Relaxed point defects in MgZnO2 (Pmc21)

Each is one defect in a periodic cell, named by the atoms that it adds and removes. Nearby atoms may have rearranged, and its site needn't be the most stable one. Unless it was free, the lattice is the bulk crystal's, which may come from another functional.

O in place of one Zn atom (Mg16O33Zn15, charge -3, atomic moments summing to 0.9 μB), loosely relaxed in r2SCAN:
64
Lattice="-6.5296 5.6141 5.1526 -6.5296 5.6141 -5.1526 -6.5296 -5.6141 5.1526" pbc="T T T"
Mg -6.542 4.557 -2.597
Mg -9.79 4.688 -2.534
O -4.898 3.645 -2.001
O -8.209 3.717 -1.962
O -9.834 6.544 -1.912
Mg -6.425 0.796 -0.197
Mg -3.372 0.796 -0.197
Zn -11.429 3.669 0.042
Zn -8.157 3.674 0.019
Zn -4.9 3.694 -0.012
Zn -11.428 9.294 -0.032
Mg -13.071 0.907 0.067
Mg -9.785 0.906 0.067
Mg -13.097 6.531 0.067
Mg -9.761 6.53 0.067
O -11.428 1.809 0.315
O -8.063 1.773 0.533
O -4.898 1.83 0.574
O -13.061 4.648 0.634
O -9.795 4.647 0.632
O -6.52 4.668 0.59
O -11.429 7.423 0.582
O -13.058 10.214 0.575
Zn -14.685 1.81 2.541
Zn -8.176 1.81 2.54
Zn -14.872 7.512 2.498
Mg -9.784 -1.057 2.556
Mg -6.538 -0.925 2.618
Zn -4.901 1.836 2.551
Mg -12.943 4.622 2.639
Mg -9.915 4.622 2.637
Mg -6.549 4.637 2.555
Zn -11.428 7.323 2.592
O -13.266 6.623 2.964
O -9.59 6.622 2.965
O -13.254 0.728 3.143
O -9.605 0.728 3.144
O -11.429 3.322 3.076
O -14.668 3.73 3.117
O -8.19 3.73 3.117
O -4.899 3.733 3.13
O -8.118 -1.897 3.192
O -4.899 -1.837 3.156
O -6.496 0.931 3.24
O -16.349 6.46 3.209
O -11.428 5.324 3.892
Mg -13.01 0.924 5.02
Mg -9.847 0.924 5.021
Zn -14.679 3.699 5.104
Zn -11.429 3.697 5.126
Zn -8.177 3.701 5.104
Zn -8.168 -1.939 5.173
O -8.264 -3.841 5.686
O -9.808 -0.948 5.742
O -14.621 1.83 5.668
O -8.236 1.832 5.669
O -16.326 4.599 5.727
O -11.428 1.817 5.789
O -13.138 4.626 5.836
O -9.719 4.626 5.836
Mg -9.78 -0.978 7.707
Zn -14.515 1.898 7.65
Zn -11.428 1.856 7.823
O -13.038 0.847 8.361

Mg in place of one O atom (Mg17O31Zn16, charge +2), relaxed in r2SCAN:
64
Lattice="-6.5296 5.6141 5.1526 -6.5296 5.6141 -5.1526 -6.5296 -5.6141 5.1526" pbc="T T T"
Mg -9.716 4.72 -2.553
O -7.997 3.788 -2.042
O -5.066 3.789 -2.043
O -9.696 6.613 -1.979
Mg -6.531 5.117 -1.644
Zn -11.3 9.472 -0.193
Mg -6.53 0.99 0.007
Zn -11.46 3.781 0.043
Zn -8.259 3.756 0.047
Mg -9.841 6.691 0
Mg -9.848 0.979 0.109
Mg -3.213 0.978 0.108
Zn -4.803 3.755 0.051
O -6.53 4.819 0.41
O -13.059 10.257 0.368
O -8.177 1.897 0.545
O -4.883 1.896 0.546
O -11.485 1.899 0.595
O -13.06 4.768 0.623
O -9.816 4.796 0.564
O -11.541 7.64 0.704
Mg -13.06 8.822 1.689
Zn -8.212 1.832 2.543
Zn -4.848 1.832 2.544
Mg -6.531 4.62 2.518
Mg -9.827 4.658 2.528
Mg -9.876 -0.896 2.6
Mg -6.53 -0.92 2.578
Zn -14.416 1.861 2.641
Zn -11.704 1.86 2.64
Mg -13.06 4.717 2.588
Zn -14.843 7.4 2.748
Zn -11.278 7.402 2.753
O -8.183 3.745 3.024
O -4.879 3.746 3.023
O -8.205 -1.759 3.207
O -4.855 -1.759 3.207
O -9.894 0.998 3.173
O -6.53 0.969 3.153
O -14.678 3.784 3.156
O -11.442 3.783 3.156
O -13.061 6.645 3.157
O -16.395 6.484 3.282
O -9.727 6.483 3.282
Zn -8.291 3.859 4.96
Mg -6.53 -4.667 5.074
Mg -6.53 0.964 5.106
Zn -14.688 3.82 5.135
Zn -11.431 3.819 5.136
Zn -8.131 -1.835 5.196
Mg -9.751 1.076 5.151
O -8.105 -3.716 5.748
O -9.775 -0.819 5.717
O -14.792 1.981 5.84
O -11.331 1.979 5.84
O -16.326 4.725 5.79
O -13.059 4.742 5.759
O -9.794 4.725 5.79
Mg -13.061 1.166 5.87
O -8.05 2.025 5.855
Mg -9.764 -0.956 7.681
Zn -14.782 1.999 7.835
Zn -11.339 1.999 7.834
O -13.06 0.959 8.101

Mg in place of one O atom (Mg17O31Zn16, charge +4), loosely relaxed in r2SCAN:
64
Lattice="-6.5296 5.6141 5.1526 -6.5296 5.6141 -5.1526 -6.5296 -5.6141 5.1526" pbc="T T T"
Mg -9.735 4.692 -2.569
O -8.021 3.793 -2.026
O -5.04 3.795 -2.027
O -9.766 6.571 -1.947
Mg -6.531 4.88 -1.504
Zn -11.303 9.464 -0.184
Mg -6.53 0.99 -0.004
Zn -11.475 3.804 -0.002
Mg -9.865 6.679 0.034
Mg -9.823 0.942 0.057
Mg -3.238 0.942 0.057
Zn -8.319 3.72 0.097
Zn -4.742 3.72 0.096
O -6.531 4.796 0.44
O -13.06 10.28 0.391
O -11.468 1.884 0.59
O -8.184 1.874 0.565
O -4.876 1.875 0.565
O -13.06 4.738 0.641
O -9.843 4.782 0.584
O -11.546 7.643 0.713
Mg -13.062 8.808 1.662
Zn -11.103 2.136 2.449
Zn -8.129 1.827 2.55
Zn -15.017 2.136 2.45
Mg -9.795 4.733 2.543
Mg -9.855 -0.922 2.583
Mg -6.53 -0.923 2.56
Zn -4.931 1.827 2.55
Mg -6.53 4.586 2.562
Mg -13.06 4.74 2.596
Zn -14.831 7.405 2.739
Zn -11.289 7.407 2.738
O -8.201 3.733 3.03
O -4.859 3.733 3.029
O -8.192 -1.77 3.188
O -4.868 -1.771 3.187
O -6.53 0.935 3.193
O -9.823 0.957 3.205
O -14.695 3.838 3.177
O -11.425 3.838 3.176
O -13.06 6.666 3.154
O -16.403 6.529 3.259
O -9.719 6.53 3.26
Mg -6.531 -4.664 5.046
Zn -8.288 3.852 4.969
Mg -6.531 0.942 5.139
Zn -8.116 -1.81 5.152
Mg -9.726 1.066 5.187
Zn -14.676 3.806 5.173
Zn -11.444 3.805 5.172
O -8.122 -3.73 5.743
O -9.748 -0.831 5.737
O -13.06 4.745 5.746
O -14.758 1.938 5.78
O -11.365 1.937 5.778
O -16.321 4.711 5.781
O -9.8 4.712 5.781
O -8.045 2.029 5.865
Mg -13.062 1.11 6.02
Mg -9.795 -0.882 7.695
Zn -14.783 2.014 7.8
Zn -11.337 2.014 7.798
O -13.06 0.949 8.105

Zn in place of one O atom (Mg16O31Zn17, charge +2), loosely relaxed in r2SCAN:
64
Lattice="-6.5296 5.6141 5.1526 -6.5296 5.6141 -5.1526 -6.5296 -5.6141 5.1526" pbc="T T T"
Mg -6.529 4.639 -2.629
Mg -9.775 4.686 -2.572
O -8.142 3.786 -1.993
O -4.915 3.786 -1.994
O -9.772 6.553 -1.996
Mg -9.772 0.953 -0.057
Mg -3.288 0.952 -0.058
Mg -6.53 0.99 -0.007
Zn -8.17 3.735 -0.001
Zn -4.889 3.735 -0.002
Zn -11.425 3.828 -0.031
Mg -9.756 6.593 -0.023
Zn -11.402 9.351 0.036
O -11.427 1.888 0.438
O -8.181 1.855 0.577
O -4.878 1.854 0.577
O -13.06 4.728 0.577
O -9.781 4.72 0.592
O -11.401 7.477 0.587
O -13.059 10.361 0.553
O -6.529 4.513 0.761
Zn -14.836 1.893 2.356
Zn -11.286 1.892 2.358
Mg -13.059 4.712 2.534
Mg -9.813 -0.927 2.58
Mg -6.529 -0.909 2.562
Zn -8.165 1.858 2.555
Zn -4.895 1.857 2.555
Mg -9.816 4.65 2.56
Mg -16.302 4.651 2.561
Zn -14.663 7.507 2.563
Zn -11.455 7.506 2.563
Mg -6.529 4.435 2.748
O -8.164 -1.821 3.131
O -4.895 -1.821 3.131
O -16.302 6.529 3.133
O -9.816 6.528 3.133
O -9.818 0.939 3.156
O -6.53 0.953 3.17
O -14.644 3.717 3.172
O -11.475 3.716 3.172
O -8.24 3.712 3.215
O -4.819 3.712 3.215
O -13.059 6.551 3.178
Zn -13.062 1.962 3.957
Mg -6.529 -4.64 5.014
Zn -8.165 -1.786 5.121
Mg -9.834 0.98 5.13
Mg -6.53 0.994 5.14
Zn -8.186 3.737 5.188
Zn -14.72 3.843 5.19
Zn -11.399 3.842 5.19
O -8.162 -3.727 5.59
O -9.807 -0.894 5.745
O -14.579 1.886 5.671
O -11.54 1.885 5.672
O -8.189 1.863 5.74
O -13.059 4.721 5.741
O -16.335 4.728 5.768
O -9.783 4.727 5.768
Mg -13.06 0.768 6.136
Zn -14.802 1.948 7.785
Zn -11.316 1.949 7.784
O -13.059 0.874 8.136

Zn in place of one O atom (Mg16O31Zn17, charge -2), loosely relaxed in r2SCAN:
64
Lattice="-6.5296 5.6141 5.1526 -6.5296 5.6141 -5.1526 -6.5296 -5.6141 5.1526" pbc="T T T"
Mg -6.364 4.302 -2.849
Mg -9.754 4.68 -2.591
O -8.117 3.665 -2.195
O -4.752 3.539 -2.088
O -9.91 6.567 -2.12
Mg -6.528 0.988 -0.083
Zn -5.026 3.843 -0.089
Zn -7.937 3.978 -0.138
Mg -9.612 6.594 -0.137
Mg -9.721 1.008 -0.039
Zn -11.37 3.85 -0.021
Zn -11.227 9.284 0.03
Mg -3.327 0.923 0.063
Mg -13.056 1.005 0.059
O -13.045 10.234 0.331
O -11.365 1.939 0.361
O -4.931 1.914 0.511
O -8.112 1.984 0.46
O -9.711 4.735 0.542
O -11.361 7.393 0.515
O -13.035 4.721 0.583
O -6.456 4.537 1.09
Zn -11.536 1.695 2.392
Zn -8.146 1.915 2.445
Mg -6.528 -0.896 2.524
Zn -4.965 1.929 2.48
Mg -13.042 4.581 2.544
Mg -9.775 4.588 2.51
Zn -11.342 7.298 2.501
Zn -14.674 7.373 2.527
Mg -9.803 -0.88 2.583
Zn -14.758 2.034 2.562
Mg -6.522 4.565 3.033
O -4.897 -1.759 3.142
O -9.733 1.001 3.107
O -6.552 0.963 3.129
O -11.403 3.68 3.096
O -14.778 3.95 3.134
O -13.027 6.465 3.114
O -8.144 -1.719 3.227
O -8.227 3.699 3.235
O -4.801 3.721 3.25
O -16.338 6.548 3.159
O -9.793 6.387 3.268
Zn -13.238 0.688 3.684
Mg -9.907 0.992 5.064
Mg -6.519 0.96 5.091
Zn -14.666 3.717 5.11
Zn -11.48 3.697 5.071
Zn -8.186 -1.776 5.198
Zn -8.282 3.657 5.183
O -8.225 -3.709 5.649
O -9.864 -0.87 5.689
O -8.197 1.774 5.696
O -13.053 4.735 5.709
O -11.498 1.874 5.843
O -9.856 4.655 5.76
O -16.259 4.773 5.768
O -14.82 2.013 6.064
Mg -13.195 0.881 6.152
Mg -9.879 -0.884 7.644
Zn -11.369 1.978 7.863
Zn -14.878 2.006 8.016
O -13.092 0.969 8.291

Zn in place of one O atom (Mg16O31Zn17, charge -4), loosely relaxed in r2SCAN:
64
Lattice="-6.5296 5.6141 5.1526 -6.5296 5.6141 -5.1526 -6.5296 -5.6141 5.1526" pbc="T T T"
Mg -9.702 4.755 -2.593
Mg -6.485 4.795 -2.589
O -4.893 3.755 -2.069
O -9.702 6.642 -2.059
O -8.101 3.798 -2.022
Mg -9.525 0.83 -0.23
Mg -6.43 0.892 -0.083
Mg -3.374 0.885 -0.086
Zn -4.883 3.719 -0.076
Zn -11.384 4.008 -0.149
Mg -9.738 6.74 -0.11
Zn -8.231 3.712 -0.024
Zn -11.425 9.529 0
O -7.993 1.814 0.477
O -4.899 1.843 0.549
O -13.101 4.903 0.533
O -9.697 4.931 0.537
O -11.42 7.569 0.47
O -6.515 4.543 0.615
O -13.18 10.233 0.57
Zn -11.463 1.915 0.654
Zn -14.399 1.812 2.439
Zn -11.426 7.497 2.447
Zn -8.432 1.805 2.451
Zn -4.89 1.827 2.531
Mg -16.27 4.483 2.547
Mg -6.577 4.469 2.54
Mg -12.963 4.583 2.484
Mg -9.88 4.584 2.48
Mg -6.606 -0.861 2.571
Mg -9.83 -0.821 2.569
Zn -14.565 7.533 2.579
Zn -11.432 1.851 2.886
O -16.104 6.373 2.939
O -4.887 -1.591 3
O -8.213 -1.81 3.138
O -6.606 1.027 3.102
O -14.593 3.69 3.109
O -8.254 3.682 3.108
O -12.978 6.485 3.12
O -9.877 6.484 3.119
O -4.892 3.714 3.155
O -11.422 3.846 3.446
O -13.097 0.849 3.585
O -9.761 0.856 3.575
Mg -6.827 -4.822 4.904
Zn -8.061 -1.914 5.137
Mg -6.565 1.106 5.051
Zn -14.596 3.728 5.083
Zn -8.26 3.694 5.08
Zn -11.427 3.662 5.404
Mg -9.797 0.889 5.543
O -8.339 -3.812 5.622
Mg -13.062 0.892 5.553
O -16.212 4.648 5.727
O -9.782 -1.069 5.771
O -14.697 1.936 5.779
O -8.149 1.905 5.778
O -13.067 4.718 5.781
O -9.776 4.708 5.771
O -11.426 1.837 6.074
Zn -14.825 1.927 7.731
O -13.3 0.742 8.071
Zn -11.44 1.872 8.332

Zn in place of one O atom (Mg16O31Zn17, charge +3, atomic moments summing to 0.6 μB), relaxed in r2SCAN:
64
Lattice="-6.5296 5.6141 5.1526 -6.5296 5.6141 -5.1526 -6.5296 -5.6141 5.1526" pbc="T T T"
Mg -6.53 4.455 -2.684
Mg -9.759 4.661 -2.565
O -8.154 3.74 -1.979
O -4.905 3.74 -1.981
O -9.762 6.52 -1.977
Mg -9.793 0.938 -0.075
Mg -3.267 0.938 -0.075
Zn -11.431 3.807 -0.064
Mg -6.531 0.962 -0.013
Zn -8.176 3.683 0.01
Zn -4.884 3.682 0.008
Mg -9.757 6.558 -0.009
Zn -11.412 9.308 0.003
O -11.449 1.87 0.45
O -13.059 10.324 0.536
O -8.193 1.803 0.578
O -4.869 1.802 0.577
O -13.06 4.708 0.553
O -9.792 4.677 0.596
O -11.4 7.45 0.587
O -6.529 4.484 0.727
Zn -14.928 1.908 2.336
Zn -11.193 1.908 2.335
Zn -8.162 1.811 2.55
Zn -4.9 1.811 2.549
Mg -13.06 4.736 2.493
Mg -9.83 -0.954 2.587
Mg -6.53 -0.936 2.558
Mg -16.302 4.618 2.56
Mg -9.818 4.617 2.561
Zn -14.687 7.47 2.561
Zn -11.433 7.469 2.56
Mg -6.53 4.406 2.711
O -8.17 -1.849 3.101
O -4.89 -1.849 3.101
O -16.324 6.495 3.116
O -9.797 6.495 3.117
O -9.829 0.906 3.175
O -6.531 0.918 3.163
O -14.588 3.663 3.204
O -11.533 3.662 3.205
O -8.244 3.673 3.191
O -4.817 3.672 3.191
O -13.06 6.544 3.171
Zn -13.061 2.336 4.038
Mg -6.53 -4.68 4.995
Zn -8.16 -1.807 5.089
Mg -9.835 0.944 5.143
Mg -6.531 0.978 5.127
Zn -8.178 3.694 5.156
Zn -14.776 3.858 5.275
Zn -11.344 3.858 5.275
O -8.142 -3.744 5.604
O -14.567 1.882 5.621
O -11.556 1.881 5.62
O -9.798 -0.937 5.748
O -8.192 1.836 5.74
O -13.06 4.677 5.726
O -16.384 4.724 5.772
O -9.736 4.724 5.773
Mg -13.061 0.739 6.069
Zn -14.783 1.92 7.766
Zn -11.338 1.92 7.766
O -13.06 0.848 8.101

Zn in place of one O atom (Mg16O31Zn17, charge -1, atomic moments summing to 0.6 μB), loosely relaxed in r2SCAN:
64
Lattice="-6.5296 5.6141 5.1526 -6.5296 5.6141 -5.1526 -6.5296 -5.6141 5.1526" pbc="T T T"
Mg -6.44 4.169 -2.872
Mg -9.751 4.709 -2.574
O -4.79 3.568 -2.069
O -8.164 3.651 -2.125
O -9.771 6.606 -2.074
Mg -6.527 0.988 -0.053
Zn -5.011 3.825 -0.071
Zn -7.998 3.881 -0.096
Mg -9.671 6.601 -0.09
Mg -3.308 0.939 0.029
Mg -9.748 0.987 -0.012
Zn -11.399 3.841 -0.013
Zn -11.25 9.297 0.003
O -11.394 1.924 0.405
O -13.053 10.241 0.351
O -8.134 1.938 0.506
O -4.913 1.904 0.531
O -9.726 4.731 0.531
O -11.384 7.418 0.543
O -13.049 4.732 0.595
O -6.493 4.55 1.013
Zn -11.547 1.87 2.414
Mg -6.528 -0.892 2.531
Zn -8.168 1.877 2.487
Zn -4.903 1.883 2.503
Zn -14.639 2.032 2.48
Mg -9.759 4.616 2.5
Zn -11.355 7.308 2.533
Zn -14.723 7.36 2.542
Mg -9.827 -0.883 2.592
Mg -13.051 4.622 2.559
Mg -6.525 4.541 2.97
O -9.822 1.006 3.109
O -6.534 0.965 3.14
O -11.395 3.756 3.119
O -14.754 3.891 3.149
O -13.05 6.499 3.134
O -8.158 -1.727 3.193
O -4.892 -1.744 3.154
O -8.231 3.689 3.216
O -4.81 3.701 3.222
O -9.769 6.421 3.232
O -16.358 6.515 3.185
Zn -13.16 0.607 3.617
Mg -6.528 -4.626 5.142
Mg -9.892 0.99 5.079
Mg -6.529 0.97 5.103
Zn -11.468 3.722 5.101
Zn -14.676 3.752 5.129
Zn -8.18 -1.776 5.17
Zn -8.306 3.685 5.158
O -8.198 -3.711 5.619
O -9.852 -0.876 5.693
O -8.197 1.808 5.706
O -13.056 4.735 5.721
O -11.469 1.889 5.837
O -9.849 4.689 5.776
O -16.284 4.752 5.783
O -14.76 1.975 5.958
Mg -13.134 0.89 6.148
Mg -9.857 -0.917 7.653
Zn -14.854 2.011 7.938
Zn -11.336 2.002 7.857
O -13.076 0.962 8.242

Zn in place of one O atom (Mg16O31Zn17, charge -3, atomic moments summing to 0.5 μB), loosely relaxed in r2SCAN:
64
Lattice="-6.5296 5.6141 5.1526 -6.5296 5.6141 -5.1526 -6.5296 -5.6141 5.1526" pbc="T T T"
Mg -9.715 4.731 -2.601
Mg -6.494 4.77 -2.583
O -4.893 3.755 -2.063
O -8.115 3.782 -2.009
O -9.728 6.609 -2.039
Mg -9.533 0.782 -0.265
Zn -4.888 3.725 -0.08
Zn -11.407 4.012 -0.147
Mg -9.757 6.702 -0.087
Mg -6.456 0.93 -0.042
Mg -3.341 0.928 -0.042
Zn -8.225 3.723 -0.02
Zn -11.423 9.509 0.012
O -8.068 1.819 0.519
O -11.42 7.556 0.5
Zn -11.449 1.895 0.617
O -4.897 1.861 0.573
O -6.522 4.556 0.594
O -13.109 4.877 0.563
O -9.718 4.884 0.565
O -13.174 10.243 0.583
Zn -14.486 1.811 2.505
Zn -8.354 1.802 2.507
Mg -6.564 4.488 2.519
Mg -12.974 4.616 2.523
Mg -9.867 4.617 2.523
Zn -14.561 7.534 2.546
Zn -11.423 7.491 2.481
Mg -6.597 -0.883 2.558
Mg -9.823 -0.844 2.573
Zn -4.889 1.843 2.556
Zn -11.431 1.853 2.867
O -16.106 6.389 2.925
O -4.89 -1.628 3
O -8.2 -1.825 3.15
O -6.584 0.998 3.115
O -14.608 3.699 3.105
O -8.236 3.692 3.103
O -4.892 3.727 3.164
O -12.994 6.509 3.157
O -9.853 6.509 3.158
O -11.421 3.836 3.423
O -13.11 0.862 3.526
O -9.747 0.868 3.517
Mg -6.811 -4.852 4.87
Zn -8.085 -1.889 5.141
Mg -6.552 1.083 5.069
Zn -14.599 3.72 5.083
Zn -8.25 3.701 5.081
Zn -11.424 3.681 5.381
Mg -13.06 0.901 5.503
Mg -9.795 0.902 5.492
O -8.259 -3.796 5.668
O -16.208 4.642 5.739
O -9.79 -1.053 5.752
O -14.704 1.92 5.752
O -8.144 1.903 5.75
O -13.075 4.729 5.768
O -9.766 4.725 5.762
O -11.425 1.842 6.023
Mg -9.75 -1.115 7.679
Zn -14.821 1.93 7.7
O -13.283 0.765 8.058
Zn -11.43 1.863 8.261

One interstitial Zn atom (Mg40O80Zn41, charge +2), relaxed in r2SCAN:
161
Lattice="13.0593 0 0 6.5296 5.6141 -10.3053 6.5296 11.2282 5.1526" pbc="T T T"
Mg 16.324 4.65 -7.789
Mg 6.547 4.66 -7.748
Mg 9.795 4.672 -7.722
Mg 13.043 4.657 -7.747
Zn 8.172 7.501 -7.733
Zn 11.417 7.498 -7.729
Zn 14.674 7.474 -7.717
Zn 17.972 7.476 -7.722
Mg 13.082 10.221 -7.727
Mg 19.565 10.222 -7.728
Mg 9.794 10.275 -7.743
Mg 16.323 10.264 -7.727
O 16.324 6.513 -7.189
O 22.852 12.233 -7.18
O 6.547 6.529 -7.145
O 9.794 6.545 -7.121
O 13.042 6.525 -7.142
O 14.707 9.347 -7.137
O 17.94 9.347 -7.138
O 11.422 9.391 -7.134
O 21.225 9.393 -7.135
O 16.323 12.135 -7.114
O 19.458 12.07 -7.051
O 13.187 12.069 -7.05
Zn 14.687 3.75 -5.201
Zn 4.908 3.751 -5.203
Mg 6.54 6.566 -5.178
Mg 13.049 6.564 -5.176
Mg 16.325 6.552 -5.211
Zn 14.698 9.348 -5.159
Zn 17.947 9.349 -5.159
Zn 8.169 3.754 -5.148
Zn 11.423 3.753 -5.146
Mg 9.794 6.57 -5.148
Zn 8.16 9.348 -5.147
Zn 11.424 9.348 -5.146
Mg 13.121 12.146 -5.071
Mg 19.528 12.148 -5.072
Mg 16.325 12.184 -5.149
Mg 22.853 12.178 -5.147
Zn 14.705 14.973 -5.134
Zn 17.946 14.972 -5.139
Zn 21.21 14.972 -5.132
Zn 24.499 14.971 -5.128
O 22.855 15.969 -4.658
O 6.525 4.698 -4.562
O 13.067 4.696 -4.562
O 16.327 4.683 -4.612
O 8.159 7.472 -4.559
O 11.43 7.471 -4.558
O 14.698 7.458 -4.609
O 17.951 7.46 -4.609
O 9.793 10.318 -4.567
O 16.323 10.312 -4.561
O 11.447 13.076 -4.628
O 21.202 13.078 -4.628
O 13.05 15.927 -4.581
O 19.599 15.926 -4.581
O 9.796 4.697 -4.538
O 13.065 10.277 -4.533
O 19.581 10.279 -4.534
O 14.719 13.1 -4.529
O 17.93 13.1 -4.528
O 16.326 15.936 -4.547
Zn 4.903 1.876 -2.59
Zn 14.697 1.875 -2.59
Zn 8.119 1.965 -2.563
Zn 11.475 1.963 -2.565
Mg 16.325 4.623 -2.649
Mg 6.51 4.699 -2.587
Mg 9.795 4.692 -2.564
Mg 13.08 4.698 -2.588
Zn 8.151 7.49 -2.573
Zn 11.429 7.489 -2.573
Zn 14.695 7.477 -2.643
Zn 17.949 7.477 -2.645
Mg 9.793 10.264 -2.591
Mg 13.048 10.259 -2.58
Mg 16.323 10.276 -2.61
Mg 19.597 10.26 -2.58
Zn 11.439 13.084 -2.597
Zn 21.212 13.084 -2.598
Zn 14.718 13.097 -2.542
Zn 17.931 13.097 -2.54
O 11.43 14.974 -2.056
O 21.22 14.973 -2.054
O 4.896 3.76 -2.001
O 8.141 3.827 -1.975
O 11.448 3.826 -1.978
O 14.695 3.759 -2.004
O 16.323 6.51 -2.05
O 6.495 6.569 -1.951
O 9.79 6.565 -1.965
O 13.089 6.569 -1.953
O 8.163 9.373 -1.977
O 11.423 9.372 -1.977
O 14.703 9.36 -2.005
O 17.943 9.36 -2.004
O 9.795 12.146 -2.012
O 13.066 12.134 -1.989
O 19.584 12.135 -1.988
O 14.698 14.979 -1.986
O 17.95 14.978 -1.985
O 9.796 1.136 -1.888
O 16.324 12.103 -1.907
Mg 16.325 6.436 -0.131
Zn 14.583 9.428 -0.088
Zn 18.064 9.429 -0.088
Mg 3.267 0.965 -0.004
Mg 6.526 0.973 0
Mg 13.066 0.974 -0.002
Zn 4.909 3.731 -0.014
Zn 14.682 3.731 -0.017
Zn 8.148 3.795 0.012
Zn 11.442 3.797 0.007
Mg 6.507 6.594 0.012
Mg 9.794 6.588 0.002
Mg 13.081 6.594 0.01
Zn 8.188 9.37 0.002
Zn 11.394 9.37 0.003
Mg 9.797 12.197 -0.025
Mg 13.049 12.212 -0.011
Mg 19.602 12.212 -0.01
Mg 9.796 1.081 0.085
Mg 16.325 12.175 0.056
O 1.638 1.867 0.586
O 4.896 1.866 0.588
O 8.126 1.914 0.603
O 11.466 1.916 0.6
O 3.266 4.665 0.602
O 6.5 4.737 0.619
O 9.795 4.722 0.61
O 13.091 4.737 0.617
O 8.142 7.491 0.599
O 11.446 7.491 0.599
O 9.792 10.332 0.619
O 13.04 10.333 0.609
O 19.605 10.334 0.611
O 11.422 13.106 0.57
O 14.691 13.084 0.602
O 17.96 13.082 0.602
O 21.231 13.104 0.57
O 14.787 7.509 0.656
O 17.861 7.51 0.658
O 16.323 10.241 0.755
Zn 16.323 8.408 1.635
Zn 8.216 7.499 2.577
Zn 11.369 7.5 2.577
Mg 6.524 10.283 2.581
Mg 9.793 10.287 2.593
Mg 13.064 10.284 2.579
Zn 5.109 7.376 2.807
Zn 14.476 7.376 2.802
Mg 16.323 10.541 2.839
O 14.768 9.33 3.094
O 17.877 9.33 3.096
O 8.147 9.368 3.172
O 11.441 9.369 3.168
O 13.076 12.148 3.177
O 19.579 12.148 3.176
O 9.799 12.159 3.175
